Relaxed point defects in Ba2O3 (C2/m)

Each is one defect in a periodic cell, named by the atoms that it adds and removes. Nearby atoms may have rearranged, and its site needn't be the most stable one. Unless it was free, the lattice is the bulk crystal's, which may come from another functional.

One Ba vacancy (Ba19O30, charge -2), loosely relaxed in r2SCAN+rVV10:
49
Lattice="7.0145 1.9201 -6.4853 7.7802 -1.9201 6.3526 -3.6987 -9.6007 0.0332" pbc="T T T"
Ba 4.533 -5.787 -4.953
Ba 4.535 -1.944 -4.897
Ba 8.263 0 -4.938
O 6.022 -7.649 -3.579
O 2.299 -5.788 -3.607
O 6.006 -3.834 -3.559
O 6.017 0.004 -3.594
O 8.373 -1.934 -2.958
O 4.688 -7.657 -2.906
O 0.979 -5.808 -2.936
O 4.695 -3.846 -2.879
O 4.705 -0.016 -2.909
O 8.455 -5.618 -2.776
Ba 9.925 0.025 -1.684
Ba 6.205 -5.778 -1.609
Ba 2.474 -3.921 -1.58
Ba 9.94 -3.764 -1.608
Ba 2.509 -7.742 -1.509
Ba 6.205 -1.874 -1.509
Ba 2.587 -0.01 -1.452
O 7.678 -0.002 -0.216
O 7.411 -7.673 -0.074
O -0.18 -7.499 -0.127
O 11.089 -5.734 -0.101
O 3.525 -2.1 -0.146
O 11.152 -1.925 -0.053
O 3.669 -5.825 -0.039
O 0.007 -3.876 0.023
O 7.38 -3.789 -0.049
O 0.01 -0.012 0.011
Ba 8.595 -9.606 1.435
Ba 8.59 -5.75 1.421
Ba 4.828 -7.675 1.504
Ba 1.145 -5.937 1.539
Ba 4.852 -3.687 1.488
Ba 8.576 -1.895 1.502
O 6.367 -5.713 2.72
O 10.101 -3.836 2.743
O 6.391 -9.592 2.796
O 2.645 -3.892 2.8
O 6.423 -2.013 2.881
O 2.718 -7.582 2.97
O 5.1 -9.64 3.516
O 5.094 -5.66 3.467
O 8.832 -3.861 3.493
O 5.143 -2.063 3.615
Ba 2.803 -9.605 4.686
Ba 6.535 -7.642 4.762
Ba 6.668 -3.862 4.841

One Ba vacancy (Ba19O30, charge -1, atomic moments summing to 0.9 μB), loosely relaxed in r2SCAN+rVV10:
49
Lattice="7.0145 1.9201 -6.4853 7.7802 -1.9201 6.3526 -3.6987 -9.6007 0.0332" pbc="T T T"
Ba 4.531 -5.761 -4.983
Ba 8.259 -0.023 -4.964
Ba 4.541 -1.939 -4.898
O 2.317 -5.812 -3.583
O 6.004 -3.84 -3.553
O 6.031 0.01 -3.569
O 6.052 -7.656 -3.546
O 8.378 -1.934 -2.959
O 4.726 -7.654 -2.938
O 0.994 -5.817 -2.929
O 4.689 -3.844 -2.888
O 4.711 -0.02 -2.9
O 8.446 -5.65 -2.829
Ba 6.207 -5.752 -1.567
Ba 2.466 -3.919 -1.584
Ba 9.927 -3.765 -1.588
Ba 9.934 -0.003 -1.633
Ba 2.49 -7.741 -1.475
Ba 6.217 -1.876 -1.507
Ba 2.582 -0.007 -1.442
O 7.696 0.006 -0.227
O 7.414 -7.671 -0.07
O -0.178 -7.497 -0.12
O 11.073 -5.744 -0.099
O 7.401 -3.807 -0.055
O 3.503 -2.11 -0.135
O 11.173 -1.927 -0.083
O 3.694 -5.814 -0.047
O -0.012 -3.855 0.016
O 0.003 -0.009 0.003
Ba 8.611 -9.612 1.444
Ba 8.596 -5.759 1.427
Ba 4.846 -7.685 1.493
Ba 1.133 -5.906 1.521
Ba 4.832 -3.72 1.46
Ba 8.583 -1.89 1.481
O 6.36 -5.717 2.738
O 6.387 -9.6 2.798
O 2.658 -3.888 2.818
O 10.081 -3.82 2.756
O 6.385 -1.968 2.845
O 2.7 -7.609 2.954
O 5.094 -9.643 3.512
O 5.079 -5.672 3.459
O 8.805 -3.836 3.477
O 5.134 -2.015 3.548
Ba 2.819 -9.599 4.75
Ba 6.542 -7.648 4.766
Ba 6.644 -3.873 4.87

One O vacancy (Ba20O29, charge +2), loosely relaxed in r2SCAN+rVV10:
49
Lattice="7.0145 1.9201 -6.4853 7.7802 -1.9201 6.3526 -3.6987 -9.6007 0.0332" pbc="T T T"
Ba 4.589 -5.643 -4.851
Ba 4.505 -1.906 -4.947
Ba 8.319 -0.134 -4.905
O 6.019 0.106 -3.804
O 6.007 -7.679 -3.688
O 2.279 -5.842 -3.697
O 6.021 -3.812 -3.626
O 4.715 -7.69 -2.983
O 8.378 -5.743 -2.956
O 8.414 -1.924 -2.974
O 4.81 0.001 -2.978
O 1.026 -5.787 -2.907
O 4.716 -3.83 -2.928
Ba 2.576 -7.669 -1.603
Ba 6.197 -5.759 -1.576
Ba 2.514 -3.863 -1.59
Ba 9.884 -3.82 -1.601
Ba 6.261 -1.941 -1.611
Ba 2.75 -0.026 -1.636
Ba 9.895 0.007 -1.613
O 7.414 -7.667 -0.083
O 11.073 -5.842 -0.093
O 7.383 -3.84 -0.062
O 11.136 -1.918 -0.13
O 7.392 -0.006 -0.073
O -0.037 -7.699 0.017
O 3.712 -5.772 -0.042
O 0.019 -3.761 -0.022
O 3.684 -1.936 -0.024
Ba 1.198 -9.614 1.511
Ba 8.347 -9.586 1.52
Ba 4.834 -7.674 1.492
Ba 1.203 -5.786 1.489
Ba 8.587 -5.748 1.48
Ba 4.89 -3.848 1.46
Ba 8.527 -1.934 1.489
O 6.381 -5.776 2.819
O 2.719 -3.868 2.847
O 10.065 -3.823 2.796
O 6.282 -9.609 2.87
O 2.683 -7.686 2.865
O 6.381 -1.921 2.873
O 5.076 -5.794 3.517
O 8.812 -3.767 3.585
O 5.086 -1.933 3.575
O 5.073 -9.716 3.696
Ba 6.502 -3.969 4.738
Ba 2.773 -9.476 4.795
Ba 6.593 -7.707 4.847

One O vacancy (Ba20O29, charge +1, atomic moments summing to 0.2 μB), relaxed in r2SCAN+rVV10:
49
Lattice="7.0145 1.9201 -6.4853 7.7802 -1.9201 6.3526 -3.6987 -9.6007 0.0332" pbc="T T T"
Ba 4.557 -5.685 -4.868
Ba 4.499 -1.91 -4.932
Ba 8.265 -0.081 -4.917
O 6.025 0.033 -3.687
O 6.009 -7.677 -3.648
O 2.294 -5.799 -3.631
O 6.018 -3.82 -3.618
O 8.381 -5.75 -2.958
O 8.419 -1.928 -2.955
O 4.713 -7.687 -2.945
O 1.019 -5.774 -2.883
O 4.716 -3.835 -2.918
O 4.76 -0.008 -2.931
Ba 2.553 -7.678 -1.585
Ba 6.203 -5.761 -1.588
Ba 2.517 -3.85 -1.579
Ba 9.898 -3.837 -1.615
Ba 6.237 -1.928 -1.605
Ba 2.638 -0.016 -1.613
Ba 9.909 0.003 -1.619
O 7.398 -7.675 -0.079
O 11.092 -5.802 -0.094
O 7.389 -3.847 -0.068
O 11.113 -1.925 -0.113
O 7.394 -0.001 -0.071
O -0.014 -7.689 0.001
O 3.707 -5.767 -0.042
O 0 -3.804 -0.014
O 3.695 -1.932 -0.027
Ba 1.182 -9.611 1.514
Ba 8.458 -9.597 1.501
Ba 4.857 -7.68 1.498
Ba 1.197 -5.774 1.505
Ba 8.578 -5.762 1.471
Ba 4.892 -3.851 1.474
Ba 8.547 -1.93 1.467
O 6.335 -9.601 2.821
O 2.676 -7.682 2.845
O 6.379 -5.774 2.806
O 2.714 -3.86 2.848
O 10.075 -3.837 2.772
O 6.381 -1.923 2.834
O 5.077 -5.788 3.507
O 8.8 -3.812 3.522
O 5.085 -1.933 3.536
O 5.07 -9.643 3.577
Ba 2.827 -9.524 4.807
Ba 6.594 -7.697 4.825
Ba 6.538 -3.927 4.756

One interstitial Ba atom (Ba21O30, charge +2), loosely relaxed in r2SCAN+rVV10:
51
Lattice="7.0145 1.9201 -6.4853 7.7802 -1.9201 6.3526 -3.6987 -9.6007 0.0332" pbc="T T T"
Ba 4.413 -5.687 -4.989
Ba 6.76 -1.989 -4.078
O 6.07 0.39 -3.937
O 6.074 -7.56 -3.598
O 2.306 -5.728 -3.582
O 6.153 -4.345 -3.641
O 9.321 -1.931 -3.549
O 8.411 -5.749 -3.055
O 4.937 -3.636 -3.109
O 4.977 -0.233 -3.125
O 4.741 -7.628 -2.995
O 1.06 -5.794 -2.803
O 8.443 -1.794 -2.34
Ba 2.57 -7.799 -1.721
Ba 9.721 -3.914 -1.684
Ba 2.656 0.036 -1.702
Ba 2.585 -3.865 -1.627
Ba 9.935 0.135 -1.626
Ba 6.16 -5.763 -1.503
Ba 6.092 -1.971 -0.981
O 0.073 -7.804 -0.144
O 3.753 -5.779 -0.06
O 10.859 -5.799 -0.083
O 10.884 -1.777 -0.07
O 7.357 -7.604 -0.031
O 0.147 -3.903 -0.05
O 7.385 -3.89 0.025
O 3.719 -1.959 0.026
O 3.606 -9.506 0.092
Ba 11.747 -3.764 1.043
Ba 1.506 -6.206 1.149
Ba 1.474 -1.509 1.262
Ba 8.504 -9.49 1.375
Ba 4.938 -7.709 1.513
Ba 8.483 -5.763 1.519
Ba 8.561 -1.87 1.502
Ba 1.224 -9.595 1.634
Ba 4.701 -3.948 1.706
O 6.317 -2.032 2.741
O 6.424 -9.584 2.818
O 10.049 -3.847 2.76
O 2.775 -7.732 2.895
O 6.317 -5.735 2.926
O 5.144 -9.62 3.55
O 5.08 -1.975 3.539
O 8.835 -3.83 3.567
O 5.054 -5.763 3.693
Ba 2.901 -9.606 4.841
Ba 6.633 -7.695 4.811
Ba 6.666 -3.817 4.853
O 4.16 -11.459 6.245

One interstitial O atom (Ba20O31, charge -2), loosely relaxed in r2SCAN+rVV10:
51
Lattice="7.0145 1.9201 -6.4853 7.7802 -1.9201 6.3526 -3.6987 -9.6007 0.0332" pbc="T T T"
O 5.653 -0.072 -5.816
Ba 7.988 0.002 -5.041
Ba 4.541 -5.721 -4.936
Ba 4.477 -1.918 -4.903
O 2.301 -5.788 -3.652
O 5.944 -7.665 -3.646
O 6.048 -3.807 -3.607
O 6.2 0.063 -3.142
O 8.366 -1.957 -2.989
O 4.654 -7.601 -2.926
O 8.417 -5.8 -2.928
O 1.008 -5.749 -2.937
O 4.765 -3.844 -2.873
O 4.757 -0.002 -2.837
Ba 9.78 0.023 -1.681
Ba 6.223 -5.776 -1.593
Ba 2.562 -3.865 -1.585
Ba 9.867 -3.837 -1.62
Ba 2.529 0.011 -1.567
Ba 2.456 -7.597 -1.492
Ba 6.195 -1.938 -1.528
O 0.389 -4.15 -0.191
O -3.369 -9.347 -0.137
O 7.36 -7.678 -0.086
O 11.064 -5.734 -0.132
O 3.778 -1.945 -0.074
O 10.525 -1.877 -0.122
O 3.604 -9.564 0.038
O 0.009 -7.67 0.009
O 3.809 -5.759 -0.001
O 7.362 -3.885 -0.025
Ba 8.547 -9.679 1.428
Ba 8.584 -5.781 1.433
Ba 1.123 -9.602 1.538
Ba 4.897 -7.724 1.491
Ba 4.87 -3.841 1.507
Ba 8.532 -1.917 1.483
Ba 1.246 -5.78 1.555
O 10.094 -3.857 2.747
O 6.405 -9.586 2.834
O 2.694 -7.744 2.843
O 6.367 -5.82 2.775
O 2.672 -3.812 2.835
O 6.32 -1.854 2.803
O 5.091 -9.595 3.506
O 5.078 -5.794 3.502
O 8.811 -3.869 3.466
O 5.04 -1.915 3.548
Ba 6.617 -3.838 4.701
Ba 6.639 -7.677 4.837
Ba 2.922 -9.623 4.883

One interstitial O atom (Ba20O31, charge -4), loosely relaxed in r2SCAN+rVV10:
51
Lattice="7.0145 1.9201 -6.4853 7.7802 -1.9201 6.3526 -3.6987 -9.6007 0.0332" pbc="T T T"
Ba 4.355 -5.931 -5.013
Ba 4.682 -1.991 -4.924
Ba 8.164 -0.147 -4.914
O 6.9 -1.953 -3.847
O 5.916 -4.417 -3.746
O 5.917 -7.705 -3.64
O 2.259 -5.768 -3.625
O 5.994 0.54 -3.53
O 0.941 -5.735 -2.974
O 4.749 -3.941 -2.97
O 4.699 0.057 -2.998
O 4.654 -7.731 -2.861
O 8.415 -5.713 -2.863
Ba 9.999 -0.046 -1.8
Ba 9.957 -3.693 -1.695
Ba 6.155 -5.805 -1.563
Ba 2.542 -3.841 -1.617
Ba 2.485 -0.022 -1.644
Ba 2.349 -7.557 -1.475
Ba 6.238 -1.858 -1.52
O 8.621 -1.787 -0.971
O 0.152 -3.89 -0.35
O 11.143 -5.856 -0.151
O 11.59 -1.981 -0.21
O -0.15 -7.733 -0.09
O 7.467 -7.687 -0.131
O 3.766 -5.714 -0.12
O 3.615 -1.876 -0.116
O 7.244 -4.103 0.044
O 3.265 -9.263 0.194
Ba 8.527 -9.61 1.34
Ba 4.822 -7.659 1.433
Ba 8.606 -5.761 1.366
Ba 8.54 -1.928 1.398
Ba 1.092 -9.526 1.514
Ba 4.866 -3.811 1.454
Ba 1.161 -5.647 1.607
O 10.154 -3.819 2.642
O 6.354 -9.572 2.712
O 6.419 -5.804 2.726
O 2.766 -3.86 2.718
O 6.42 -1.855 2.721
O 2.666 -7.656 2.856
O 5.071 -9.566 3.441
O 5.125 -5.827 3.44
O 8.861 -3.891 3.364
O 5.154 -1.86 3.464
Ba 6.658 -3.871 4.715
Ba 2.894 -9.559 4.791
Ba 6.57 -7.685 4.794
O 7.76 -1.95 6.148

One interstitial O atom (Ba20O31, charge -1, atomic moments summing to 0.9 μB), relaxed in r2SCAN+rVV10:
51
Lattice="7.0145 1.9201 -6.4853 7.7802 -1.9201 6.3526 -3.6987 -9.6007 0.0332" pbc="T T T"
O 5.751 -0.043 -5.578
Ba 8.192 0 -5.037
Ba 4.528 -5.757 -4.946
Ba 4.401 -1.972 -4.921
O 2.3 -5.776 -3.655
O 5.978 -7.677 -3.635
O 6.021 -3.81 -3.633
O 6.067 0.04 -3.364
O 8.366 -1.917 -2.981
O 4.67 -7.668 -2.947
O 1.01 -5.768 -2.934
O 8.398 -5.789 -2.949
O 4.74 -3.843 -2.898
O 4.74 -0.001 -2.822
Ba 6.207 -5.777 -1.607
Ba 2.537 -3.864 -1.586
Ba 9.868 -3.842 -1.634
Ba 6.203 -1.96 -1.553
Ba 2.501 0.019 -1.568
Ba 9.835 0.004 -1.647
Ba 2.495 -7.604 -1.516
O -3.406 -9.387 -0.157
O 0.326 -4.079 -0.214
O 7.344 -7.665 -0.073
O 11.054 -5.746 -0.118
O 7.351 -3.869 -0.051
O 10.671 -1.915 -0.099
O 3.631 -9.577 -0.023
O 0.036 -7.683 -0.007
O 3.776 -5.764 -0.025
O 3.743 -1.94 -0.048
Ba 8.496 -9.587 1.436
Ba 8.559 -5.759 1.444
Ba 1.164 -9.606 1.532
Ba 4.876 -7.688 1.502
Ba 1.214 -5.77 1.528
Ba 4.877 -3.85 1.515
Ba 8.54 -1.916 1.465
O 6.378 -9.588 2.806
O 2.68 -7.712 2.832
O 6.376 -5.772 2.815
O 2.674 -3.828 2.846
O 10.065 -3.836 2.761
O 6.35 -1.919 2.83
O 5.072 -9.587 3.484
O 5.092 -5.761 3.549
O 8.788 -3.861 3.483
O 5.072 -1.951 3.574
Ba 6.631 -7.681 4.829
Ba 6.654 -3.845 4.828
Ba 2.92 -9.608 4.862

Ba in place of one O atom (Ba21O29, charge +2), loosely relaxed in r2SCAN+rVV10:
50
Lattice="7.0145 1.9201 -6.4853 7.7802 -1.9201 6.3526 -3.6987 -9.6007 0.0332" pbc="T T T"
Ba 4.341 -5.722 -4.992
Ba 8.124 -0.039 -4.935
Ba 4.465 -1.952 -4.846
O 2.224 -5.675 -3.623
O 5.966 -4.207 -3.517
O 5.963 -0.024 -3.544
O 4.947 -7.682 -3.014
O 8.46 -1.989 -3.007
O 4.646 -3.964 -2.883
O 0.999 -5.759 -2.812
O 8.397 -5.496 -2.651
O 4.83 -0.03 -2.584
Ba 6.385 -2.248 -1.884
Ba 2.836 -7.504 -1.826
Ba 9.871 -7.666 -1.569
Ba 10.005 -3.795 -1.561
Ba 2.455 -3.801 -1.503
Ba 9.899 -0.151 -1.468
Ba 2.343 -0.004 -1.543
Ba 6.034 -5.691 -1.169
O 7.411 -7.698 -0.16
O 7.726 0.005 -0.172
O 11.066 -5.706 -0.078
O 14.729 -0.042 -0.146
O 3.651 -5.756 0.032
O 7.338 -3.734 0.028
O 11.176 -1.962 0.021
O -0.098 -3.881 0.065
O 3.508 -1.908 0.091
Ba 5.306 -0.09 0.154
O -0.183 -7.856 0.309
Ba 8.517 -9.603 1.528
Ba 1.212 -5.797 1.495
Ba 8.541 -5.736 1.467
Ba 8.528 -1.913 1.528
Ba 4.78 -7.698 1.628
Ba 4.867 -3.733 1.586
O 6.017 -1.425 2.495
Ba 0.151 -9.296 2.732
O 6.346 -5.794 2.772
O 2.721 -3.836 2.795
O 10.011 -3.813 2.83
O 6.335 -9.604 2.876
O 2.452 -7.783 2.861
O 8.695 -3.84 3.502
O 5.041 -9.597 3.581
O 5.1 -5.793 3.553
O 5.082 -1.913 3.551
Ba 6.6 -7.704 4.876
Ba 6.548 -3.889 4.914

O in place of one Ba atom (Ba19O31, charge -2), relaxed in r2SCAN+rVV10:
50
Lattice="7.0145 1.9201 -6.4853 7.7802 -1.9201 6.3526 -3.6987 -9.6007 0.0332" pbc="T T T"
O 3.28 -7.689 -6.417
Ba 4.475 -5.784 -4.945
Ba 4.495 -1.941 -4.893
Ba 8.218 -0.012 -4.928
O 5.985 -7.624 -3.593
O 2.258 -5.782 -3.589
O 5.973 0.003 -3.562
O 5.959 -3.842 -3.546
O 4.655 -7.668 -2.899
O 0.941 -5.818 -2.912
O 8.334 -1.919 -2.948
O 4.644 -0.013 -2.912
O 4.657 -3.832 -2.85
O 8.411 -5.613 -2.719
Ba 9.989 0.038 -1.739
Ba 6.15 -5.785 -1.575
Ba 9.872 -3.734 -1.557
Ba 2.417 -7.723 -1.497
Ba 2.415 -3.924 -1.549
Ba 6.124 -1.888 -1.486
Ba 2.544 -0.009 -1.414
O 7.873 0.002 -0.387
O 7.39 -7.675 -0.077
O -0.229 -7.487 -0.116
O 11.034 -5.728 -0.068
O 3.485 -2.113 -0.146
O 11.149 -1.913 -0.051
O 3.636 -5.847 -0.022
O 7.331 -3.77 -0.018
O -0.024 -3.892 0.058
O 2.957 -9.586 0.508
Ba 8.557 -9.605 1.442
Ba 8.549 -5.752 1.437
Ba 4.754 -7.673 1.541
Ba 4.828 -3.673 1.499
Ba 8.513 -1.893 1.53
Ba 1.107 -5.957 1.565
O 6.317 -5.733 2.726
O 10.056 -3.826 2.744
O 6.342 -9.583 2.801
O 2.608 -3.901 2.804
O 6.447 -2.097 2.963
O 2.698 -7.51 3.073
O 5.067 -9.642 3.545
O 5.035 -5.654 3.461
O 8.79 -3.865 3.502
O 5.147 -2.07 3.63
Ba 2.783 -9.594 4.703
Ba 6.482 -7.635 4.789
Ba 6.619 -3.891 4.891

O in place of one Ba atom (Ba19O31, charge -4), loosely relaxed in r2SCAN+rVV10:
50
Lattice="7.0145 1.9201 -6.4853 7.7802 -1.9201 6.3526 -3.6987 -9.6007 0.0332" pbc="T T T"
Ba 4.367 -5.732 -4.881
Ba 4.61 -2.033 -4.876
Ba 8.206 -0.052 -4.938
O 6.015 -7.614 -3.668
O 2.164 -5.757 -3.612
O 5.981 -0.018 -3.572
O 6 -3.913 -3.495
O 4.57 -0.07 -3.122
O 8.307 -1.967 -3.011
O 4.733 -7.665 -2.894
O 0.887 -5.816 -2.864
O 8.47 -5.646 -2.738
O 4.751 -3.776 -2.709
Ba 10.037 0.015 -1.771
Ba 2.545 -7.666 -1.591
Ba 6.202 -5.753 -1.571
Ba 9.851 -3.694 -1.557
Ba 2.43 -3.955 -1.531
Ba 6.248 -1.665 -1.276
Ba 2.925 0.088 -1.076
O 1.532 -9.256 -0.155
O 7.458 -7.687 -0.13
O 10.914 -5.708 -0.099
O 11.323 -1.996 -0.09
O 8.205 -0.203 -0.128
O 10.938 -9.598 0.018
O 3.751 -5.857 -0.027
O -0.019 -3.874 0.022
O 7.417 -3.805 0.001
O 3.287 -2.246 0.013
O -0.707 -7.187 0.103
Ba 8.569 -9.627 1.426
Ba 8.527 -5.759 1.429
Ba 4.763 -7.79 1.451
Ba 1.073 -6.085 1.506
Ba 4.844 -3.683 1.455
Ba 8.786 -1.974 1.633
O 6.279 -5.736 2.669
O 10.142 -4.04 2.756
O 2.616 -3.919 2.795
O 6.416 -9.526 2.893
O 6.528 -2.063 2.851
O 2.772 -7.512 3.08
O 5.036 -5.549 3.451
O 8.898 -3.908 3.544
O 5.231 -2.056 3.549
O 5.109 -9.68 3.563
Ba 2.826 -9.614 4.717
Ba 6.358 -7.559 4.753
Ba 6.705 -3.854 4.853

O in place of one Ba atom (Ba19O31, charge -1, atomic moments summing to 0.9 μB), loosely relaxed in r2SCAN+rVV10:
50
Lattice="7.0145 1.9201 -6.4853 7.7802 -1.9201 6.3526 -3.6987 -9.6007 0.0332" pbc="T T T"
Ba 4.482 -5.767 -4.955
Ba 4.498 -1.939 -4.881
Ba 8.212 -0.028 -4.949
O 2.268 -5.801 -3.572
O 6.012 -7.626 -3.547
O 5.964 -3.848 -3.533
O 5.988 0.012 -3.539
O 4.698 -7.664 -2.915
O 0.949 -5.825 -2.903
O 4.655 -3.832 -2.853
O 8.344 -1.913 -2.942
O 4.653 -0.017 -2.904
O 8.399 -5.663 -2.797
Ba 10.002 0.017 -1.7
Ba 2.426 -3.918 -1.558
Ba 2.4 -7.724 -1.462
Ba 6.144 -5.759 -1.53
Ba 9.867 -3.733 -1.539
Ba 6.126 -1.882 -1.492
Ba 2.536 -0.012 -1.41
O 7.863 0.008 -0.381
O 7.394 -7.679 -0.08
O -0.233 -7.48 -0.118
O 11.023 -5.738 -0.074
O 3.458 -2.12 -0.127
O 11.164 -1.916 -0.093
O 14.754 -0.011 -0.1
O 3.652 -5.833 -0.027
O -0.044 -3.867 0.044
O 7.361 -3.788 -0.04
O 2.966 -9.595 0.525
Ba 8.547 -5.764 1.449
Ba 8.57 -9.613 1.454
Ba 4.768 -7.679 1.524
Ba 1.089 -5.907 1.538
Ba 4.8 -3.701 1.465
Ba 8.528 -1.885 1.522
O 6.299 -5.73 2.739
O 6.344 -9.584 2.804
O 2.624 -3.893 2.826
O 10.039 -3.815 2.759
O 6.42 -2.067 2.933
O 2.662 -7.555 3.04
O 5.065 -9.637 3.543
O 5.014 -5.67 3.459
O 8.767 -3.843 3.494
O 5.14 -2.018 3.559
Ba 2.813 -9.609 4.769
Ba 6.485 -7.638 4.784
Ba 6.615 -3.892 4.908

O in place of one Ba atom (Ba19O31, charge -3, atomic moments summing to 0.9 μB), relaxed in r2SCAN+rVV10:
50
Lattice="7.0145 1.9201 -6.4853 7.7802 -1.9201 6.3526 -3.6987 -9.6007 0.0332" pbc="T T T"
O 6.967 1.901 -6.428
Ba 4.444 -5.763 -4.932
Ba 4.559 -1.983 -4.869
Ba 8.229 -0.044 -4.934
O 6.009 -7.626 -3.615
O 2.228 -5.76 -3.623
O 6.004 -0.004 -3.583
O 5.986 -3.886 -3.543
O 8.324 -1.959 -2.991
O 4.654 -0.018 -2.983
O 4.692 -7.656 -2.904
O 0.935 -5.83 -2.901
O 4.71 -3.807 -2.798
O 8.459 -5.622 -2.716
Ba 9.987 0.023 -1.733
Ba 6.188 -5.757 -1.578
Ba 2.438 -3.959 -1.556
Ba 9.879 -3.707 -1.555
Ba 2.515 -7.729 -1.536
Ba 6.198 -1.774 -1.376
Ba 2.696 0.004 -1.313
O 7.972 -0.065 -0.241
O 7.429 -7.675 -0.099
O 11.006 -5.709 -0.079
O 3.351 -2.174 -0.076
O -0.465 -7.4 -0.043
O 3.7 -5.843 -0.037
O -0.019 -3.904 0.034
O 7.377 -3.781 -0.013
O 11.22 -1.946 -0.044
O 1.916 -9.359 0.314
Ba 8.58 -9.603 1.427
Ba 8.547 -5.752 1.427
Ba 4.738 -7.729 1.493
Ba 1.103 -6.062 1.528
Ba 4.834 -3.659 1.472
Ba 8.63 -1.916 1.548
O 6.309 -5.725 2.695
O 6.382 -9.558 2.825
O 2.62 -3.914 2.799
O 10.108 -3.898 2.76
O 6.487 -2.087 2.919
O 2.761 -7.503 3.105
O 5.045 -5.6 3.454
O 5.105 -9.693 3.559
O 8.866 -3.836 3.556
O 5.187 -2.076 3.607
Ba 2.799 -9.616 4.708
Ba 6.438 -7.605 4.759
Ba 6.666 -3.874 4.873
